Relaxed surfaces of Sr5O4 (C2/m)

Miller indices refer to the conventional cell with roughly a = 10.4 Å, b = 10.4 Å, c = 13.3 Å, beta = 101.2°. A slab's termination, or an adsorbate's site, needn't be the most stable one. Unless it was free, the lattice is the bulk crystal's, which may come from another functional.

A (001) slab (16 O and 20 Sr atoms), relaxed in r2SCAN+rVV10 with the first 8 atoms held:
36
Lattice="7.3671 0 0 0.0272 7.3671 0 0 0 26.0465" pbc="T T F"
Sr 5.536 1.837 13.1
O 3.705 3.692 13.121
O 7.372 3.692 13.113
Sr 1.858 5.529 13.1
Sr 5.551 5.531 13.131
O 3.719 7.358 13.113
O 7.386 7.359 13.135
Sr 1.842 1.836 13.188
Sr 1.849 1.842 7.483
Sr 5.546 5.526 7.743
Sr 5.533 1.842 7.923
Sr 1.862 5.526 7.923
O 7.354 3.712 8.006
O 3.739 7.34 8.006
O 5.534 1.841 10.494
Sr 7.368 3.697 10.454
O 1.861 5.527 10.494
O 5.547 5.526 10.484
Sr 3.724 7.355 10.454
Sr 3.766 3.752 10.614
Sr 7.326 7.299 10.613
Sr 3.704 3.69 15.627
O 1.854 1.847 15.721
O 5.528 1.847 15.704
Sr 7.377 3.688 15.699
O 1.867 5.521 15.704
O 5.542 5.521 15.71
Sr 3.716 7.363 15.699
Sr 7.388 7.361 15.669
O -0.001 -0.001 18.147
O 7.38 3.685 18.126
O 3.713 7.366 18.126
Sr 1.783 1.777 18.288
Sr 5.594 1.78 18.281
Sr 1.801 5.588 18.281
Sr 5.611 5.591 18.295

A (001) slab with O added as an adsorbate (17 O and 20 Sr atoms), relaxed in r2SCAN+rVV10 with the first 23 atoms held:
37
Lattice="7.3671 0 0 0.0272 7.3671 0 0 0 26.0465" pbc="T T F"
Sr 1.783 1.777 6.508
Sr 5.594 1.78 6.515
Sr 1.801 5.588 6.515
Sr 5.611 5.591 6.501
O -0.001 -0.001 6.65
O 7.38 3.685 6.671
O 3.713 7.366 6.671
O 1.854 1.847 9.076
O 5.528 1.847 9.092
Sr 7.377 3.688 9.097
O 1.867 5.521 9.092
O 5.542 5.521 9.086
Sr 3.716 7.363 9.097
Sr 7.388 7.361 9.128
Sr 3.704 3.69 9.169
Sr 1.842 1.836 11.608
Sr 5.536 1.837 11.696
O 3.705 3.692 11.675
O 7.372 3.692 11.683
Sr 1.858 5.529 11.696
Sr 5.551 5.531 11.666
O 3.719 7.358 11.683
O 7.386 7.359 11.661
Sr 7.33 7.303 14.188
O 5.536 1.836 14.29
Sr 3.752 3.739 14.251
Sr 7.355 3.713 14.315
O 1.857 5.531 14.29
O 5.551 5.529 14.303
Sr 3.74 7.342 14.314
O 3.725 0.011 16.753
O 0.03 3.721 16.754
O 3.716 3.703 16.757
Sr 5.494 1.9 16.853
Sr 1.927 5.497 16.852
Sr 5.486 5.461 16.999
Sr 1.955 1.961 17.158

A (001) slab with O added as an adsorbate (17 O and 20 Sr atoms), relaxed in r2SCAN+rVV10 with the first 21 atoms held:
37
Lattice="7.3671 0 0 0.0272 7.3671 0 0 0 26.0465" pbc="T T F"
Sr 1.849 1.842 6.233
Sr 5.546 5.526 6.493
Sr 5.533 1.842 6.673
Sr 1.862 5.526 6.673
O 7.354 3.712 6.756
O 3.739 7.34 6.756
O 5.534 1.841 9.244
Sr 7.368 3.697 9.204
O 1.861 5.527 9.244
O 5.547 5.526 9.234
Sr 3.724 7.355 9.204
Sr 3.766 3.752 9.364
Sr 7.326 7.299 9.363
Sr 5.536 1.837 11.85
Sr 1.858 5.529 11.85
Sr 1.842 1.836 11.938
O 3.705 3.692 11.871
O 7.372 3.692 11.863
Sr 5.551 5.531 11.881
O 3.719 7.358 11.863
O 7.386 7.359 11.885
O 1.848 1.841 14.436
O 5.533 1.842 14.425
Sr 3.703 3.689 14.44
Sr 7.375 3.689 14.435
O 1.862 5.526 14.425
O 5.546 5.526 14.433
Sr 3.716 7.362 14.435
Sr 7.389 7.362 14.45
O 3.698 3.684 16.878
O 7.38 3.684 16.877
O 3.712 7.366 16.877
O 7.393 7.366 16.884
Sr 1.849 1.842 16.979
Sr 5.531 1.843 16.973
Sr 1.863 5.524 16.973
Sr 5.545 5.525 16.984
